Relaxed surfaces of Ag2ZnAlF7 (Imma)

Miller indices refer to the conventional cell with roughly a = 7.2 Å, b = 10.1 Å, c = 7.6 Å. A slab's termination, or an adsorbate's site, needn't be the most stable one. Unless it was free, the lattice is the bulk crystal's, which may come from another functional.

A (011) slab (8 Ag, 4 Al, 28 F and 4 Zn atoms), relaxed in r2SCAN+rVV10 with the first 18 atoms held:
44
Lattice="7.1727 0 0 3.5864 6.3018 0 0 0 26.3802" pbc="T T F"
F 2.292 2.311 11.086
F 4.881 2.311 11.086
Zn 1.793 0.377 11.326
Zn 5.38 0.377 11.326
Al 3.586 3.528 11.326
Ag 7.173 3.528 11.326
F 4.881 4.744 11.565
F 9.465 4.744 11.565
F 7.173 6.148 12.033
F 3.586 3.267 13.13
F 1.294 0.689 13.25
F 5.878 0.689 13.25
F 7.173 2.918 13.595
Ag 3.586 1.259 14.351
Al 7.173 1.259 14.351
Ag 5.38 4.41 14.351
Ag 8.966 4.41 14.351
F 3.586 5.901 15.106
F 5.779 5.288 7.234
F 8.566 5.288 7.234
F 3.586 1.229 7.683
Al 7.173 5.761 8.203
Ag 3.586 5.865 8.206
Ag 1.752 2.451 8.508
Ag 5.421 2.451 8.508
F 7.173 3.984 8.947
F 3.586 3.813 9.531
F 5.9 6.278 9.452
F 8.445 6.278 9.452
F 7.173 0.932 10.577
F 1.323 1.827 15.447
F 5.849 1.827 15.447
F 7.173 5.602 15.523
F 5.814 4.069 16.91
F 8.531 4.069 16.91
Zn 1.743 2.155 17.389
Zn 5.43 2.155 17.389
Al 7.173 5.273 17.351
F 2.278 0.236 17.532
F 4.895 0.236 17.532
Ag 3.586 5.364 17.502
F 3.586 2.765 17.619
F 7.173 1.662 18.063
F 7.173 4.749 18.958

A (010) slab (12 Ag, 6 Al, 42 F and 6 Zn atoms), relaxed in r2SCAN+rVV10:
66
Lattice="7.1727 0 0 0 7.5628 0 0 0 29.5238" pbc="T T F"
F 3.526 2.949 6.82
Ag 2.21 4.642 7.718
Zn 4.389 1.832 7.938
F 4.882 7.541 8.237
F 2.335 6.999 8.326
F 5.847 2.775 8.792
F 1.283 2.761 8.869
F 0.066 5.03 8.989
F 3.902 5.307 9.399
Al 3.641 7.028 9.528
Ag 0.151 7.356 9.479
F 3.471 1.303 9.676
Al 7.167 3.469 9.826
Ag 3.528 3.313 10.627
F 7.113 1.863 10.793
F 4.954 7.124 10.8
F 2.398 6.954 10.863
F 1.251 4.068 11.049
F 5.893 4.079 10.989
Ag 1.801 1.588 12.203
Zn 1.756 5.631 12.231
Zn 5.444 5.673 12.161
F 0.023 6.579 12.196
Ag 5.322 1.706 12.26
F 3.62 4.869 12.341
F 2.292 7.024 13.645
F 4.884 7.021 13.635
F 1.333 4.391 13.711
F 5.906 4.41 13.684
F 0.017 2.2 13.829
F 3.578 1.589 13.861
Al 3.593 0 14.762
Ag 7.165 0 14.762
Al 0.018 3.781 14.762
Ag 3.636 3.781 14.762
F 0.017 5.362 15.695
F 3.578 5.973 15.663
F 1.333 3.172 15.812
F 5.906 3.153 15.84
F 2.292 0.539 15.879
F 4.884 0.542 15.889
F 3.62 2.693 17.183
F 0.023 0.984 17.328
Zn 1.756 1.931 17.293
Ag 5.322 5.857 17.264
Ag 1.801 5.975 17.321
Zn 5.444 1.89 17.363
F 1.251 3.494 18.474
F 5.893 3.484 18.534
F 4.954 0.439 18.724
F 2.398 0.609 18.66
F 7.113 5.699 18.73
Ag 3.528 4.25 18.897
Al 7.167 4.094 19.698
F 3.471 6.26 19.848
Ag 0.151 0.207 20.045
Al 3.641 0.534 19.996
F 3.902 2.256 20.125
F 0.066 2.533 20.535
F 1.283 4.802 20.655
F 5.847 4.788 20.732
F 2.335 0.564 21.198
F 4.882 0.022 21.287
Zn 4.389 5.731 21.586
Ag 2.21 2.921 21.805
F 3.526 4.614 22.704

A (013) slab (20 Ag, 10 Al, 70 F and 10 Zn atoms), relaxed in r2SCAN+rVV10 with the first 44 atoms held:
110
Lattice="7.1727 0 0 3.5864 15.5894 0 0 0 26.5152" pbc="T T F"
Al 3.586 3.056 11.12
Ag 7.173 3.056 11.12
Zn 5.38 10.851 11.12
Zn 8.966 10.851 11.12
F 7.173 14.215 11.662
F 2.292 4.009 11.913
F 4.881 4.009 11.913
F 7.173 10.636 11.978
F 2.292 9.161 12.091
F 4.881 9.161 12.091
F 3.586 14.074 12.225
Ag 1.793 0.152 12.343
Ag 5.38 0.152 12.343
Al 3.586 7.947 12.343
Ag 7.173 7.947 12.343
F 3.586 1.82 12.46
F 2.292 6.733 12.594
F 4.881 6.733 12.594
F 7.173 5.258 12.707
F 4.881 11.885 12.772
F 9.465 11.885 12.772
F 7.173 1.679 13.024
Zn 1.793 5.043 13.566
Zn 5.38 5.043 13.566
Al 3.586 12.838 13.566
Ag 7.173 12.838 13.566
F 3.586 8.407 14.107
F 3.586 4.828 14.424
F 4.881 13.79 14.359
F 9.465 13.79 14.359
F 1.294 3.353 14.537
F 5.878 3.353 14.537
F 7.173 8.266 14.671
Ag 3.586 2.139 14.788
Al 7.173 2.139 14.788
Ag 5.38 9.934 14.788
Ag 8.966 9.934 14.788
F 3.586 11.602 14.906
F 1.294 0.925 15.04
F 5.878 0.925 15.04
F 5.878 6.077 15.218
F 8.467 6.077 15.218
F 7.173 15.039 15.153
F 7.173 11.461 15.47
F 1.298 5.031 7.058
F 5.875 5.031 7.058
Ag 3.586 4.661 7.368
F 7.173 10.064 7.401
Al 7.173 4.009 7.648
F 1.227 2.711 7.67
F 5.946 2.711 7.67
F 3.586 12.67 7.658
F 3.586 1.197 7.79
Ag 5.385 11.462 7.785
Ag 8.961 11.462 7.785
F 5.769 7.895 7.926
F 8.576 7.895 7.926
F 7.173 13.229 8.175
Zn 1.868 1.094 8.647
Zn 5.305 1.094 8.647
Al 7.173 8.728 8.649
Ag 3.586 9.125 8.585
F 7.173 0.563 8.89
F 7.173 4.522 9.313
Ag 1.96 6.132 9.525
Ag 5.213 6.132 9.525
F 5.908 9.727 9.551
F 8.437 9.727 9.551
F 5.874 14.994 9.618
F 8.471 14.994 9.618
F 3.586 4.219 9.726
Ag 3.586 13.711 9.788
Al 7.173 13.75 9.868
F 7.173 7.499 10.005
F 3.586 11.005 10.239
F 5.859 12.566 10.217
F 8.487 12.566 10.217
F 2.262 2.081 10.33
F 4.911 2.081 10.33
F 3.586 7.573 10.544
Ag 3.586 6.899 15.927
Al 7.173 7.014 16.02
Zn 5.411 14.849 16.046
Zn 8.934 14.849 16.046
F 7.173 2.599 16.557
F 5.839 8.007 16.811
F 8.506 8.007 16.811
F 3.586 14.689 16.856
F 3.586 2.614 17.023
F 5.879 13.118 16.987
F 8.466 13.118 16.987
Ag 1.748 4.242 17.199
Ag 5.424 4.242 17.199
Al 7.173 11.905 17.234
Ag 3.586 12.265 17.205
F 5.696 10.657 17.28
F 8.65 10.657 17.28
F 7.173 5.907 17.404
F 2.365 0.301 17.676
F 4.808 0.301 17.676
F 3.586 5.513 17.671
Al 3.586 1.457 18.323
Zn 5.489 9.089 18.381
Zn 8.856 9.089 18.381
Ag 7.173 1.259 18.528
F 3.586 9.081 18.717
F 7.173 11.826 18.931
F 7.173 8.827 19.24
F 2.271 2.088 19.267
F 4.902 2.088 19.267

A (110) slab (16 Ag, 8 Al, 56 F and 8 Zn atoms), relaxed in r2SCAN+rVV10 with the first 38 atoms held:
88
Lattice="7.2509 0 0 -0.6372 12.9058 0 0 0 26.0893" pbc="T T F"
F 3.018 4.401 11.077
F 6.325 10.854 11.077
F 0.44 4.07 11.176
F 3.747 10.523 11.176
Zn -0.078 2.168 11.583
Ag 3.548 2.168 11.583
Al 1.576 5.395 11.583
Ag 5.201 5.395 11.583
Ag -0.396 8.621 11.583
Zn 3.229 8.621 11.583
Ag 1.257 11.848 11.583
Al 4.883 11.848 11.583
F 6.655 0.267 11.991
F 2.711 6.72 11.991
F 0.134 6.389 12.09
F 3.44 12.842 12.09
F 5.738 2.876 12.804
F 1.794 9.329 12.804
F 1.271 1.956 13.045
F 4.577 8.409 13.045
F 1.72 4.852 13.285
F 5.027 11.305 13.285
F 5.095 4.989 13.999
F 1.151 11.442 13.999
F 3.624 2.846 14.098
F -0.32 9.299 14.098
Ag 0.043 0.026 14.506
Ag 3.668 0.026 14.506
Zn 1.696 3.253 14.506
Al 5.322 3.253 14.506
Ag -0.276 6.479 14.506
Ag 3.35 6.479 14.506
Al 1.377 9.705 14.506
Zn 5.003 9.705 14.506
F 7.019 3.659 14.913
F 3.075 10.112 14.913
F 5.548 1.516 15.012
F 1.604 7.969 15.012
F 1.408 5.541 7.4
F 1.497 9.02 7.565
F 5.137 2.871 7.76
F 3.56 7.123 7.943
F 7.197 0.676 8.166
F 1.588 2.545 8.16
Ag 7 4.23 8.336
Ag 3.244 4.303 8.322
Zn 1.534 7.246 8.317
F 3.344 0.791 8.389
F 6.691 7.42 8.366
F 4.934 9.164 8.436
Al 1.604 0.908 8.73
Zn 5.312 1.228 8.719
Ag 2.96 10.478 8.745
Al 5.019 7.414 8.794
Ag -0.148 9.98 8.894
F 1.056 12.058 9.069
F 5.137 5.664 9.168
F 1.415 6.03 9.923
F 4.671 12.449 9.858
F 1.886 8.679 10.142
F 5.726 2.313 10.279
F 1.453 1.303 10.429
F 4.783 7.763 10.493
F 5.087 7.979 15.611
F 1.754 1.422 15.658
F 5.531 11.055 15.818
F 2.213 4.444 15.991
F 4.833 3.696 16.156
F 0.91 10.152 16.227
F 3.551 0.157 16.889
F 6.852 6.83 17.026
Ag 2.04 6.818 17.152
Al 2.04 1.034 17.345
Al 5.325 7.689 17.322
Ag 3.399 10.798 17.407
Zn 6.692 10.935 17.397
Ag 0.12 4.261 17.644
F 4.557 6.169 17.658
F 3.787 8.501 17.718
Ag 5.524 1.334 17.795
Zn 3.762 4.171 17.772
F 0.792 12.356 17.828
F 0.576 1.809 17.86
F 6.211 9.056 17.98
F 3.035 2.227 18.102
F 5.32 11.879 18.329
F 2.227 4.989 18.555
F 5.385 3.589 18.654

A (011) slab (12 Ag, 6 Al, 42 F and 6 Zn atoms), relaxed in r2SCAN+rVV10 with the first 26 atoms held:
66
Lattice="7.1727 0 0 3.5864 6.3018 0 0 0 32.4302" pbc="T T F"
F 3.586 3.267 13.13
F 1.294 0.689 13.25
F 5.878 0.689 13.25
F 7.173 2.918 13.595
Ag 3.586 1.259 14.351
Al 7.173 1.259 14.351
Ag 5.38 4.41 14.351
Ag 8.966 4.41 14.351
F 3.586 5.901 15.106
F 1.294 1.829 15.451
F 5.878 1.829 15.451
F 7.173 5.553 15.571
F 3.586 2.671 16.668
F 5.878 4.075 17.136
F 8.467 4.075 17.136
Zn 1.793 2.141 17.376
Zn 5.38 2.141 17.376
Ag 3.586 5.292 17.376
Al 7.173 5.292 17.376
F 2.292 0.206 17.615
F 4.881 0.206 17.615
F 7.173 1.61 18.083
F 7.173 5.03 19.18
F 2.292 2.452 19.3
F 4.881 2.452 19.3
F 3.586 4.682 19.645
F 5.776 5.338 7.228
F 8.569 5.338 7.228
F 3.586 1.242 7.747
Al 7.173 5.76 8.21
Ag 3.586 5.882 8.198
Ag 1.734 2.406 8.561
Ag 5.438 2.406 8.561
F 7.173 3.964 8.904
F 5.909 6.226 9.487
F 8.436 6.226 9.487
F 3.586 3.847 9.555
F 7.173 0.918 10.568
F 2.29 2.312 11.095
F 4.883 2.312 11.095
Zn 1.794 0.369 11.342
Zn 5.379 0.369 11.342
Al 3.586 3.546 11.333
Ag 7.173 3.648 11.308
F 4.888 4.745 11.623
F 9.458 4.745 11.623
F 7.173 6.155 12.091
Ag 7.173 3.005 20.296
Al 3.586 3.036 20.416
Ag 5.368 6.236 20.389
Ag 8.977 6.236 20.389
F 3.586 1.408 21.207
F 2.249 3.62 21.486
F 4.923 3.62 21.486
F 7.173 1.112 21.571
F 4.945 5.866 22.942
F 9.4 5.866 22.942
Al 7.173 0.767 23.398
Zn 5.334 3.952 23.425
Zn 9.012 3.952 23.425
Ag 3.586 0.854 23.594
F 1.307 2.03 23.59
F 5.865 2.03 23.59
F 7.173 4.566 23.681
F 3.586 3.459 24.092
F 7.173 0.224 24.998
